Relaxed structures from a DFT study of these cases:
- an O vacancy with added F near the interface of amorphous HfO2 on amorphous SiO2
- an O vacancy near the interface of amorphous HfO2 on amorphous SiO2

They can include metastable forms and reference structures, such as a clean host or a free molecule. Learned potentials proposed many of the starting structures, and made any amorphous part.

A periodic cell (Hf40O149Si35, charge -1, net moment 1 μB), relaxed in HSE06:
224
Lattice="11 0 0 0 11 0 0 0 24.3671" pbc="T T T"
O 7.017 3.651 0.048
Si 8.002 2.361 0.179
Hf 8.003 7.343 0.153
Hf 3.265 10.743 0.283
O 0.769 8.65 0.453
O 1.17 3.297 0.566
O 7.066 1.226 0.926
Hf 4.298 7.581 0.941
O 9.303 2.809 1.062
Hf 10.564 4.654 1.163
O 6.214 8.009 1.206
Hf 10.791 10.246 1.237
O 1.534 0.256 1.292
O 9.031 8.713 1.389
O 8.681 5.834 1.479
Hf 7.307 10.096 1.504
O 3.959 0.861 1.889
O 3.42 9.28 1.887
O 9.119 0.151 1.984
Hf 2.249 2.138 2.086
O 0.63 5.893 2.288
O 4.281 3.339 2.433
O 3.415 6.684 2.502
Hf 5.688 1.916 2.701
O 0.213 9.082 2.939
O 5.837 10.768 2.91
O 0.264 1.776 2.971
O 7.404 2.982 2.975
Hf 9.275 1.922 3.108
O 9.808 4.144 3.204
Hf 7.872 4.963 3.233
Hf 1.633 7.594 3.302
O 7.555 9.13 3.292
O 1.933 3.71 3.375
Hf 9.352 8.276 3.438
Hf 3.684 10.474 3.537
Hf 3.899 4.961 3.633
O 5.935 5.451 3.636
O 2.522 1.035 3.919
O 8.176 0.574 4.329
Hf 0.455 4.93 4.323
O 8.317 6.667 4.31
O 10.888 7.108 4.435
O 2.733 8.8 4.504
O 5.334 1.663 4.623
O 2.206 6.032 4.669
Hf 6.677 10.099 4.836
Hf 1.075 2.088 4.971
O 9.901 2.268 5.2
O 4.688 10.177 5.223
O 9.274 9.079 5.317
O 4.002 3.937 5.367
O 7.641 4.429 5.425
O 6.162 8.194 5.468
O 4.472 6.367 5.609
O 0.272 0.208 5.652
Hf 6.513 6.228 5.664
O 1.407 3.898 5.886
O 10.204 5.27 6.045
Hf 9.191 0.366 6.064
Hf 9.852 7.275 6.23
Hf 4.142 8.39 6.173
Hf 4.448 2.191 6.347
O 2.455 1.627 6.631
Hf 9.076 3.63 6.563
Hf 2.813 5.196 6.603
O 7.29 10.669 6.683
O 8.051 6.768 7.036
O 0.466 8.096 7.124
O 8.381 1.837 7.182
Hf 0.837 10.151 7.191
O 2.761 9.667 7.407
O 4.877 0.555 7.557
O 5.934 2.85 7.601
O 3.26 7.009 7.596
O 9.83 10.346 7.755
O 3.454 3.702 7.946
O 5.095 8.774 7.934
O 0.033 3.078 8.02
O 1.265 5.576 8.013
O 5.835 5.784 8.065
Hf 6.776 0.965 8.214
Hf 1.86 2.279 8.469
O 8.816 4.263 8.484
O 0.9 0.489 8.682
Hf 1.662 7.481 8.776
Hf 7.782 6.039 8.925
Hf 4.03 10.34 8.982
Hf 5.132 3.99 9.236
Hf 10.85 4.672 9.214
O 9.787 6.528 9.236
Hf 4.883 7.34 9.325
O 3.323 1.288 9.516
O 0.419 8.979 9.624
O 6.108 10.469 9.593
O 8.42 1.123 9.656
O 3.189 8.471 9.724
Hf 10.122 10.813 9.726
O 6.919 7.596 9.8
O 5.928 2.241 10.107
O 3.936 5.66 10.055
O 6.895 4.623 10.178
O 1.394 3.578 10.292
O 1.091 6.294 10.46
Hf 8.001 2.923 10.559
O 9.067 9.283 10.652
O 9.844 3.737 10.887
Hf 10.414 7.676 10.884
Hf 7.058 9.358 10.966
O 10.836 0.95 11.13
O 5.135 8.367 11.287
O 3.903 10.63 11.262
Hf 4.195 1.768 11.352
Hf 2.639 5.009 11.44
Hf 0.27 2.661 11.888
O 8.97 6.648 11.895
Si 4.178 9.336 12.186
O 7.291 10.877 12.178
O 2.396 2.001 12.344
O 7.871 2.418 12.421
O 0.353 7.883 12.575
O 5.42 1.629 12.88
Si 6.972 1.202 13.024
O 1.009 4.38 12.999
O 3.526 5.833 13.012
O 7.253 8.208 12.975
O 2.921 8.709 12.992
Si 8.388 7.059 13.314
O 5.185 9.745 13.429
Si 1.869 1.475 13.823
O 0.34 1.931 13.769
O 2.018 10.9 13.939
O 7.707 5.857 14.148
Si 0.049 7.634 14.122
Si 6.157 8.676 14.132
O 9.657 4.184 14.307
O 9.444 7.804 14.3
Si 2.293 9.386 14.336
Si 0.249 4.607 14.445
Si 4.35 6.024 14.373
O 5.364 7.309 14.412
O 7.393 0.934 14.568
O 5.106 4.608 14.63
O 0.43 6.188 14.697
O 2.807 2.174 14.915
O 0.943 8.721 14.905
Si 8.399 4.785 15.15
O 7.047 9.391 15.282
O 3.351 9.325 15.555
Si 7.653 10.863 15.72
O 7.243 3.813 15.772
O 0.72 3.922 15.834
O 3.504 6.276 15.754
Si 5.626 3.9 15.989
O 9.207 10.938 16.208
O 4.959 2.449 16.294
Si 3.407 2.006 16.398
O 9.087 5.525 16.406
O 0.312 1.46 16.825
O 3.11 0.524 16.937
Si 3.355 9.947 17.038
O 6.847 0.264 17.054
Si 0.908 2.964 17.112
O 5.085 4.805 17.24
Si 4.236 6.197 17.201
Si 10.014 0.673 17.413
O 2.507 2.931 17.379
O 5.372 7.321 17.443
O 4.782 9.81 17.698
Si 8.95 5.733 17.987
O 2.372 9.094 17.993
O 9.165 1.812 18.221
Si 6.174 10.363 18.185
O 3.133 6.503 18.344
O 7.661 6.566 18.329
O 0.181 3.461 18.478
O 10.236 6.541 18.503
O 10.391 10.581 18.549
Si 6.452 7.522 18.625
O 7.016 9.037 18.571
O 8.738 4.33 18.741
Si 9.705 3.097 19.057
Si 2.611 7.883 19.05
O 5.98 0.266 19.487
O 1.233 7.564 19.753
Si 10.685 7.225 19.885
O 5.877 7.119 20.082
Si 9.925 10.215 20.061
O 3.636 8.381 20.214
O 9.905 8.611 20.195
O 8.451 10.778 20.388
Si 7.038 0.498 20.666
O 9.673 2.865 20.67
O 7.213 2.083 20.792
O 10.428 6.177 21.094
Si 4.707 7.552 21.111
O 10.959 10.911 21.1
Si 8.359 2.845 21.628
O 3.921 6.274 21.713
O 7.797 4.309 21.99
O 6.371 10.934 22.003
O 5.401 8.489 22.249
O 1.013 7.505 22.541
Si 0.448 0.315 22.582
O 1.002 1.855 22.596
O 5.19 4.216 22.649
Si 10.628 6.597 22.654
O 2.591 4.096 22.786
Si 3.868 5.131 22.881
O 1.745 10.265 22.916
O 8.552 2.043 23.035
Si 6.108 9.734 23.016
Si 6.678 4.606 23.135
O 9.389 7.469 23.144
Si 1.943 2.806 23.54
O 6.774 6.133 23.547
Si 1.606 8.652 23.473
O 10.753 5.365 23.695
O 10.424 10.968 23.744
O 7.464 9.349 23.817
O 3.176 8.583 23.856
O 3.048 1.804 24.175
O 5.196 10.31 24.225
O 3.93 5.905 24.286

A periodic cell (FHf40O149Si35, charge +1), relaxed in r2SCAN:
225
Lattice="11 0 0 0 11 0 0 0 24.3671" pbc="T T T"
O 3.856 5.853 0.007
Si 8.026 2.342 0.149
O 7.013 3.632 0.097
Hf 7.992 7.362 0.146
Hf 3.224 10.708 0.257
O 0.773 8.591 0.532
O 1.126 3.281 0.598
O 7.077 1.19 0.874
Hf 4.314 7.575 0.92
O 9.331 2.794 1.043
Hf 10.562 4.675 1.134
O 8.685 5.737 1.31
O 6.226 8.064 1.28
Hf 10.765 10.199 1.283
O 1.502 0.229 1.369
O 9.031 8.656 1.481
Hf 7.351 10.088 1.543
O 3.941 0.84 1.86
O 3.433 9.27 1.869
O 9.13 0.18 2.032
Hf 2.222 2.125 2.066
O 4.176 3.3 2.357
O 0.54 5.965 2.353
Hf 5.679 1.911 2.539
O 3.374 6.707 2.478
O 7.404 2.929 2.886
O 5.887 10.814 2.884
Hf 7.77 4.921 2.975
O 0.203 9.11 3.042
O 0.281 1.765 3.076
Hf 9.308 1.948 3.123
O 9.775 4.182 3.21
Hf 1.645 7.643 3.29
O 1.825 3.717 3.388
O 5.835 5.45 3.398
O 7.689 9.296 3.427
Hf 3.808 4.939 3.516
Hf 3.717 10.483 3.501
Hf 9.392 8.283 3.62
O 2.616 1.103 3.968
O 8.217 6.641 4.015
Hf 0.31 5.084 4.366
O 8.318 0.672 4.463
O 5.479 1.732 4.528
O 2.794 8.816 4.459
O 2.192 6.048 4.626
O 10.938 7.132 4.626
Hf 6.742 10.265 4.891
Hf 1.169 2.131 5
O 7.455 4.429 5.21
O 4.748 10.274 5.172
O 9.966 2.507 5.284
O 3.933 3.988 5.309
Hf 6.562 6.353 5.357
O 6.226 8.322 5.402
O 0.318 0.325 5.65
O 4.56 6.389 5.649
O 9.288 8.918 5.592
O 1.264 3.987 5.83
O 10.059 5.321 6.056
Hf 4.218 8.453 6.121
Hf 9.284 0.571 6.223
Hf 4.552 2.265 6.172
Hf 8.799 3.791 6.468
O 2.553 1.803 6.586
Hf 2.801 5.303 6.568
Hf 9.858 7.287 6.648
O 7.438 10.729 6.779
O 7.833 6.57 7.002
O 2.953 9.861 7.005
Hf 1.042 10.225 7.119
O 8.402 1.983 7.306
O 0.574 8.259 7.289
O 4.944 0.689 7.441
O 5.988 2.969 7.525
O 3.2 7.11 7.557
O 1.171 5.642 7.889
O 5.066 8.879 7.906
O 10.142 10.657 7.903
O 3.447 3.897 7.987
O 0.198 2.889 8.221
Hf 6.777 1.009 8.277
O 8.886 4.398 8.434
Hf 2.07 2.356 8.518
O 5.581 5.781 8.533
O 1.73 0.315 8.691
Hf 3.854 10.556 8.777
O 9.646 6.925 8.878
Hf 1.663 7.443 8.919
Hf 10.83 4.614 9.095
Hf 7.676 6.113 9.064
Hf 5.211 3.87 9.171
Hf 4.726 7.518 9.329
O 3.049 8.84 9.524
O 3.69 1.712 9.582
O 5.971 10.585 9.573
O 8.467 1.001 9.737
O 6.792 7.769 9.714
O 0.375 8.938 9.92
Hf 10.14 10.736 9.878
O 6.123 2.206 10.092
O 6.978 4.519 10.168
O 3.163 6.371 10.201
O 0.599 6.189 10.284
O 1.535 3.78 10.436
Hf 8.093 2.85 10.604
O 8.963 9.286 10.715
O 9.919 3.736 10.84
Hf 10.244 7.617 10.88
Hf 6.93 9.474 10.9
O 0.081 1.015 10.974
F 4.214 3.904 11.082
O 4.998 8.499 11.25
O 8.549 6.429 11.314
O 3.903 10.819 11.442
Hf 4.273 1.782 11.541
Hf 2.118 5.566 11.693
Hf 0.386 2.728 11.844
O 7.232 10.879 12.234
Si 4.142 9.445 12.252
O 2.471 2.078 12.435
O 0.798 7.114 12.4
O 8.037 2.377 12.472
Si 8.198 6.86 12.833
O 7.118 8.088 12.793
O 2.816 8.816 12.911
O 5.559 1.751 13.008
Si 7.085 1.216 13.114
O 0.853 4.441 13.128
O 3.36 5.999 13.199
O 9.584 7.661 13.251
O 5.16 9.686 13.527
O 0.33 2.004 13.742
Si 0.105 7.383 13.843
Si 1.851 1.535 13.884
O 7.758 5.753 13.888
O 1.932 10.955 13.986
Si 6.205 8.6 14.109
Si 2.127 9.41 14.261
Si 4.282 6.067 14.51
O 5.423 7.257 14.513
O 0.688 8.718 14.494
O 7.534 0.899 14.628
O 9.578 4.088 14.594
Si 0.145 4.54 14.624
O 4.966 4.599 14.682
O 0.162 6.165 14.862
O 2.787 2.189 14.994
O 7.264 9.288 15.129
Si 8.282 4.866 15.169
O 3.059 9.19 15.542
Si 7.832 10.742 15.694
O 7.151 3.876 15.76
O 3.508 6.34 15.922
O 0.769 3.918 15.968
Si 5.545 3.865 16.015
O 9.397 10.814 16.143
O 5 2.358 16.279
O 8.709 5.9 16.343
Si 3.449 1.935 16.446
O 0.416 1.397 16.827
O 3.181 0.432 16.923
Si 3.393 9.848 16.975
O 7.067 0.063 17.064
Si 0.987 2.891 17.209
O 4.981 4.678 17.313
O 4.939 9.662 17.302
Si 10.114 0.588 17.391
Si 4.247 6.131 17.359
O 2.585 2.849 17.469
O 5.492 7.13 17.604
Si 8.925 5.781 17.948
O 9.211 1.718 18.149
O 2.523 9.085 18.088
Si 6.2 10.219 18.105
O 8.832 4.238 18.366
O 10.285 6.511 18.416
O 3.174 6.479 18.517
O 0.252 3.329 18.583
O 10.464 10.517 18.557
O 6.971 8.931 18.703
O 7.761 6.473 18.769
Si 6.486 7.399 18.845
Si 9.697 3.036 18.968
Si 2.636 7.882 19.168
O 5.893 0.192 19.349
Si 10.656 7.211 19.832
O 1.194 7.628 19.762
Si 9.876 10.174 20.036
O 9.813 8.564 20.153
O 5.826 7.037 20.269
O 8.404 10.797 20.259
O 3.62 8.389 20.367
Si 6.949 0.436 20.551
O 9.506 2.907 20.577
O 7.074 2.023 20.775
O 10.412 6.153 21.047
O 10.855 10.846 21.15
Si 4.652 7.508 21.264
Si 8.226 2.827 21.571
O 3.814 6.243 21.814
O 6.324 10.782 21.872
O 7.668 4.285 21.986
O 5.376 8.381 22.438
O 0.961 7.512 22.541
Si 0.351 0.273 22.619
O 0.886 1.823 22.631
Si 10.6 6.571 22.609
O 2.507 4.063 22.812
O 5.115 4.177 22.753
O 8.515 2.043 22.985
Si 3.785 5.085 22.959
Si 6.091 9.72 23.03
O 1.67 10.245 22.974
O 9.348 7.429 23.117
Si 6.613 4.592 23.189
Si 1.856 2.771 23.545
Si 1.563 8.616 23.511
O 6.703 6.119 23.639
O 10.775 5.349 23.665
O 10.349 10.917 23.808
O 3.144 8.556 23.857
O 7.459 9.383 23.85
O 2.965 1.77 24.184
O 5.146 10.368 24.176

A periodic cell (FHf40O149Si35, net moment 1 μB), relaxed in r2SCAN:
225
Lattice="11 0 0 0 11 0 0 0 24.3671" pbc="T T T"
O 7.042 3.668 0.058
Hf 8.02 7.355 0.132
Si 8.018 2.365 0.171
Hf 3.27 10.737 0.276
O 0.786 8.643 0.47
O 1.19 3.298 0.576
O 7.071 1.23 0.922
Hf 4.315 7.58 0.945
O 9.324 2.805 1.062
Hf 10.588 4.65 1.151
O 6.231 8.014 1.221
Hf 10.798 10.251 1.241
O 1.544 0.261 1.303
O 8.696 5.832 1.448
O 9.046 8.713 1.389
Hf 7.303 10.092 1.494
O 3.966 0.859 1.884
O 3.402 9.268 1.899
O 9.121 0.152 1.993
Hf 2.264 2.142 2.079
O 0.645 5.899 2.285
O 4.278 3.336 2.431
O 3.427 6.683 2.514
Hf 5.701 1.917 2.671
O 5.834 10.768 2.907
O 0.27 1.781 2.974
O 7.408 2.993 2.958
O 0.224 9.099 2.959
Hf 9.28 1.927 3.097
O 9.813 4.159 3.208
Hf 7.88 4.971 3.17
Hf 1.64 7.604 3.285
O 7.564 9.145 3.299
O 1.931 3.712 3.392
Hf 9.359 8.287 3.43
Hf 3.687 10.475 3.531
Hf 3.903 4.965 3.628
O 5.936 5.456 3.603
O 2.543 1.048 3.929
O 8.17 0.595 4.334
Hf 0.455 4.949 4.324
O 8.312 6.664 4.29
O 10.886 7.105 4.436
O 2.736 8.799 4.517
O 5.381 1.672 4.614
O 2.212 6.038 4.685
Hf 6.676 10.124 4.831
Hf 1.082 2.101 4.96
O 9.905 2.295 5.203
O 4.684 10.205 5.236
O 9.275 9.089 5.323
O 3.992 3.93 5.377
O 7.611 4.421 5.412
O 6.166 8.211 5.444
O 0.271 0.221 5.619
Hf 6.53 6.24 5.601
O 4.495 6.354 5.61
O 1.394 3.898 5.914
Hf 9.191 0.384 6.058
O 10.199 5.27 6.06
Hf 4.149 8.386 6.146
Hf 9.843 7.284 6.223
Hf 4.47 2.181 6.308
Hf 9.036 3.644 6.535
O 2.475 1.624 6.615
Hf 2.807 5.198 6.605
O 7.288 10.671 6.698
O 8.035 6.763 7.034
O 0.465 8.094 7.118
Hf 0.843 10.15 7.141
O 8.379 1.845 7.193
O 2.77 9.677 7.378
O 4.886 0.572 7.564
O 5.95 2.883 7.586
O 3.236 7.031 7.563
O 9.842 10.353 7.739
O 5.096 8.771 7.929
O 3.458 3.702 7.985
O 0.044 3.041 8.059
O 1.274 5.573 8.066
O 5.828 5.734 8.099
Hf 6.785 0.965 8.231
Hf 1.876 2.261 8.443
O 8.823 4.263 8.479
O 0.943 0.46 8.655
Hf 1.652 7.498 8.761
Hf 7.806 6.051 8.933
Hf 4.015 10.332 8.941
Hf 5.182 4.013 9.163
Hf 10.838 4.643 9.205
O 9.808 6.527 9.248
Hf 4.871 7.34 9.334
O 3.342 1.303 9.541
O 0.41 8.989 9.629
O 6.075 10.475 9.636
O 8.424 1.119 9.668
O 3.179 8.481 9.715
Hf 10.135 10.803 9.704
O 6.917 7.604 9.791
O 3.871 5.685 10.015
O 5.928 2.248 10.095
O 6.914 4.627 10.188
O 1.47 3.629 10.311
O 1.104 6.377 10.535
Hf 8.011 2.917 10.576
O 9.044 9.292 10.635
O 9.874 3.72 10.888
Hf 10.385 7.713 10.9
Hf 7.044 9.346 10.995
O 10.884 0.947 11.088
F 4.043 3.646 11.198
O 5.115 8.297 11.303
O 3.883 10.556 11.295
Hf 4.225 1.562 11.399
Hf 2.489 5.198 11.467
Hf 0.325 2.646 11.859
O 8.961 6.646 11.898
Si 4.167 9.254 12.22
O 7.351 10.857 12.201
O 2.429 1.914 12.335
O 7.866 2.423 12.438
O 0.311 7.95 12.597
O 5.449 1.535 12.917
O 1.032 4.405 12.964
O 3.468 5.931 13.024
O 7.241 8.196 12.989
O 2.897 8.666 13.022
Si 7.023 1.175 13.06
Si 8.376 7.044 13.326
O 5.19 9.717 13.425
O 0.358 1.954 13.745
Si 1.873 1.442 13.825
O 1.965 10.863 13.95
O 7.693 5.836 14.147
Si 0.024 7.645 14.145
Si 6.16 8.666 14.168
O 9.657 4.169 14.257
O 9.417 7.791 14.33
Si 0.244 4.599 14.423
Si 4.313 6.042 14.393
Si 2.276 9.36 14.369
O 5.36 7.303 14.453
O 7.442 0.928 14.601
O 5.051 4.604 14.604
O 0.423 6.181 14.659
O 2.821 2.149 14.901
O 0.935 8.693 14.96
Si 8.401 4.751 15.131
O 7.05 9.391 15.308
O 3.372 9.325 15.55
O 7.223 3.795 15.734
O 0.732 3.913 15.799
O 3.457 6.282 15.766
Si 7.694 10.851 15.756
Si 5.606 3.899 15.964
O 9.258 10.908 16.209
O 4.962 2.438 16.282
Si 3.408 1.997 16.396
O 9.127 5.451 16.392
O 0.332 1.462 16.823
O 3.086 0.521 16.941
Si 3.376 9.947 17.038
O 6.924 0.269 17.105
Si 0.914 2.975 17.1
O 5.078 4.816 17.214
Si 4.192 6.188 17.217
Si 10.039 0.667 17.422
O 2.516 2.951 17.36
O 5.288 7.35 17.48
O 4.822 9.853 17.652
Si 8.929 5.72 17.964
O 2.406 9.074 17.984
O 9.178 1.815 18.212
O 7.598 6.535 18.194
Si 6.201 10.366 18.21
O 3.08 6.454 18.364
O 0.174 3.494 18.452
O 10.186 6.568 18.494
Si 6.431 7.506 18.616
O 7.015 9.017 18.593
O 10.403 10.579 18.568
O 8.72 4.338 18.762
Si 9.706 3.108 19.05
Si 2.604 7.864 19.053
O 5.97 0.254 19.518
O 1.205 7.604 19.745
Si 10.661 7.236 19.878
O 5.904 7.081 20.09
Si 9.915 10.216 20.077
O 3.653 8.358 20.2
O 9.867 8.61 20.217
O 8.446 10.798 20.402
Si 7.034 0.521 20.687
O 9.693 2.866 20.665
O 7.217 2.11 20.786
O 10.437 6.168 21.081
Si 4.729 7.544 21.109
O 10.96 10.901 21.114
Si 8.377 2.859 21.621
O 3.934 6.282 21.736
O 7.825 4.327 21.999
O 6.374 10.984 22.045
O 5.419 8.512 22.23
O 1.038 7.491 22.543
Si 0.447 0.316 22.592
O 0.996 1.859 22.606
Si 10.651 6.582 22.641
O 5.205 4.213 22.659
O 2.6 4.1 22.789
Si 3.882 5.129 22.893
O 1.749 10.266 22.934
O 8.566 2.045 23.028
Si 6.118 9.748 23.019
Si 6.694 4.617 23.137
O 9.419 7.465 23.142
Si 1.954 2.806 23.536
O 6.771 6.153 23.543
Si 1.62 8.641 23.481
O 10.776 5.345 23.681
O 7.484 9.353 23.809
O 10.419 10.969 23.758
O 3.196 8.578 23.853
O 3.063 1.797 24.165
O 3.944 5.894 24.31
O 5.216 10.291 24.263

A periodic cell (FHf40O149Si35, charge +1), relaxed in r2SCAN:
225
Lattice="11 0 0 0 11 0 0 0 24.3671" pbc="T T T"
O 7.034 3.707 0.084
Hf 8.031 7.372 0.14
Si 7.994 2.391 0.188
Hf 3.293 10.762 0.243
O 0.792 8.705 0.534
O 1.191 3.288 0.576
O 7.027 1.272 0.937
Hf 4.33 7.604 0.911
O 9.307 2.822 1.087
Hf 10.602 4.643 1.151
O 6.241 8.029 1.232
O 1.597 0.27 1.293
Hf 10.797 10.346 1.314
O 9.044 8.735 1.394
O 8.715 5.857 1.494
Hf 7.263 10.1 1.479
O 3.972 0.892 1.882
O 3.407 9.278 1.897
O 9.039 0.159 1.981
Hf 2.221 2.117 2.07
O 0.656 5.897 2.295
O 4.187 3.383 2.511
O 3.446 6.709 2.492
Hf 5.662 1.96 2.679
O 5.829 10.794 2.927
O 0.197 1.526 2.965
O 7.379 3.028 2.98
O 0.206 9.137 2.987
Hf 9.248 1.906 3.096
O 9.82 4.153 3.236
Hf 7.895 4.988 3.196
Hf 1.644 7.653 3.224
O 7.545 9.144 3.297
O 1.603 3.535 3.421
Hf 9.341 8.291 3.404
Hf 3.72 10.47 3.511
O 5.967 5.504 3.638
Hf 3.988 5.072 3.668
O 2.557 1.032 3.941
Hf 0.392 5.015 4.334
O 8.341 6.674 4.336
O 8.17 0.61 4.355
O 10.916 7.12 4.412
O 2.746 8.777 4.497
O 5.367 1.69 4.621
O 2.194 6.007 4.623
Hf 6.677 10.108 4.84
Hf 1.113 2.01 4.975
O 9.983 2.345 5.185
O 4.685 10.189 5.235
O 3.888 3.891 5.343
O 9.265 9.108 5.305
O 7.628 4.43 5.446
O 6.149 8.186 5.455
O 0.276 0.187 5.648
O 4.478 6.301 5.59
Hf 6.54 6.229 5.683
O 1.268 3.889 5.841
O 10.177 5.311 6.038
Hf 9.197 0.372 6.063
Hf 4.13 8.37 6.136
Hf 9.817 7.317 6.21
Hf 4.448 2.18 6.308
O 2.428 1.634 6.615
Hf 9.065 3.637 6.56
Hf 2.759 5.164 6.59
O 7.293 10.663 6.702
O 8.045 6.804 7.068
O 0.457 8.069 7.112
O 8.377 1.845 7.167
Hf 0.83 10.114 7.188
O 2.767 9.678 7.365
O 3.198 7.004 7.513
O 4.872 0.566 7.553
O 5.933 2.884 7.563
O 9.817 10.338 7.746
O 5.081 8.745 7.922
O 0.031 3.042 8.049
O 3.432 3.688 7.956
O 1.257 5.537 8.048
O 5.847 5.734 8.056
Hf 6.772 0.963 8.223
Hf 1.85 2.245 8.492
O 8.822 4.265 8.483
O 0.918 0.456 8.673
Hf 1.643 7.46 8.759
Hf 4.019 10.316 8.939
Hf 7.816 6.059 8.956
Hf 5.175 4.01 9.145
Hf 10.83 4.633 9.229
O 9.816 6.516 9.259
Hf 4.87 7.329 9.341
O 3.341 1.29 9.534
O 0.408 8.975 9.595
O 6.071 10.468 9.621
O 8.414 1.128 9.652
O 3.17 8.454 9.691
Hf 10.102 10.807 9.714
O 6.908 7.602 9.795
O 3.866 5.666 9.985
O 5.918 2.249 10.071
O 6.894 4.63 10.176
O 1.457 3.595 10.305
O 1.101 6.345 10.526
Hf 7.994 2.918 10.579
O 9.04 9.285 10.637
O 9.861 3.709 10.893
Hf 10.392 7.714 10.904
Hf 7.037 9.343 11.006
O 10.863 0.939 11.095
F 4.033 3.636 11.184
O 5.104 8.292 11.293
O 3.871 10.542 11.283
Hf 4.208 1.551 11.404
Hf 2.489 5.175 11.479
Hf 0.306 2.631 11.886
O 8.961 6.65 11.887
Si 4.164 9.249 12.222
O 7.355 10.875 12.174
O 2.416 1.91 12.333
O 7.851 2.433 12.437
O 0.33 7.941 12.588
O 5.443 1.528 12.905
O 1.032 4.395 12.965
O 3.469 5.924 13.011
O 7.248 8.203 12.982
O 2.909 8.657 13.037
Si 7.018 1.176 13.057
Si 8.383 7.049 13.322
O 5.205 9.722 13.404
Si 1.881 1.441 13.838
O 0.355 1.927 13.756
O 2.018 10.867 13.962
O 7.699 5.847 14.147
Si 0.039 7.65 14.142
Si 6.161 8.666 14.165
O 9.658 4.18 14.254
O 9.431 7.798 14.314
Si 0.245 4.604 14.432
Si 4.312 6.043 14.387
O 5.357 7.304 14.426
Si 2.3 9.358 14.389
O 7.446 0.919 14.589
O 5.051 4.609 14.598
O 0.44 6.186 14.654
O 2.817 2.183 14.896
O 0.942 8.705 14.954
Si 8.402 4.761 15.136
O 7.043 9.388 15.309
O 3.391 9.31 15.573
O 7.22 3.805 15.732
O 0.722 3.909 15.804
O 3.456 6.294 15.755
Si 7.667 10.855 15.765
Si 5.604 3.913 15.967
O 4.953 2.457 16.286
O 9.218 10.909 16.253
Si 3.4 2.014 16.395
O 9.128 5.459 16.396
O 0.304 1.463 16.837
O 3.081 0.526 16.906
O 6.84 0.289 17.072
Si 0.897 2.974 17.112
Si 3.355 9.955 17.057
O 5.077 4.838 17.21
Si 4.197 6.215 17.207
O 2.499 2.947 17.369
O 5.303 7.373 17.448
Si 10.015 0.674 17.453
O 4.767 9.859 17.749
Si 8.927 5.733 17.971
O 2.356 9.094 17.985
O 9.153 1.823 18.239
O 7.609 6.569 18.196
Si 6.172 10.392 18.218
O 3.09 6.492 18.356
O 0.156 3.501 18.459
O 10.191 6.566 18.508
Si 6.435 7.541 18.595
O 7.017 9.054 18.567
O 10.388 10.593 18.603
O 8.704 4.352 18.769
Si 9.688 3.122 19.063
Si 2.59 7.889 19.055
O 5.976 0.29 19.523
O 1.206 7.605 19.769
Si 10.662 7.239 19.89
O 5.897 7.128 20.071
Si 9.897 10.216 20.105
O 3.637 8.39 20.203
O 9.86 8.608 20.235
O 8.428 10.795 20.441
Si 7.024 0.539 20.705
O 9.683 2.888 20.681
O 7.208 2.127 20.817
O 10.452 6.172 21.101
Si 4.719 7.568 21.093
O 10.929 10.899 21.159
Si 8.37 2.882 21.64
O 3.935 6.295 21.714
O 7.824 4.352 22.022
O 6.342 -0.001 22.057
O 5.403 8.516 22.243
Si 0.432 0.34 22.618
O 0.989 1.88 22.603
O 1.034 7.509 22.6
O 5.202 4.234 22.67
Si 10.656 6.59 22.654
O 2.593 4.124 22.789
Si 3.877 5.153 22.878
Si 6.123 9.747 23.017
O 1.735 10.293 22.959
O 8.555 2.071 23.054
Si 6.688 4.644 23.151
O 9.422 7.468 23.154
Si 1.961 2.818 23.52
Si 1.598 8.677 23.525
O 6.763 6.178 23.569
O 10.773 5.351 23.703
O 10.431 0.026 23.819
O 7.494 9.355 23.797
O 3.188 8.619 23.857
O 3.076 1.809 24.139
O 3.932 5.926 24.292
O 5.25 10.273 24.302
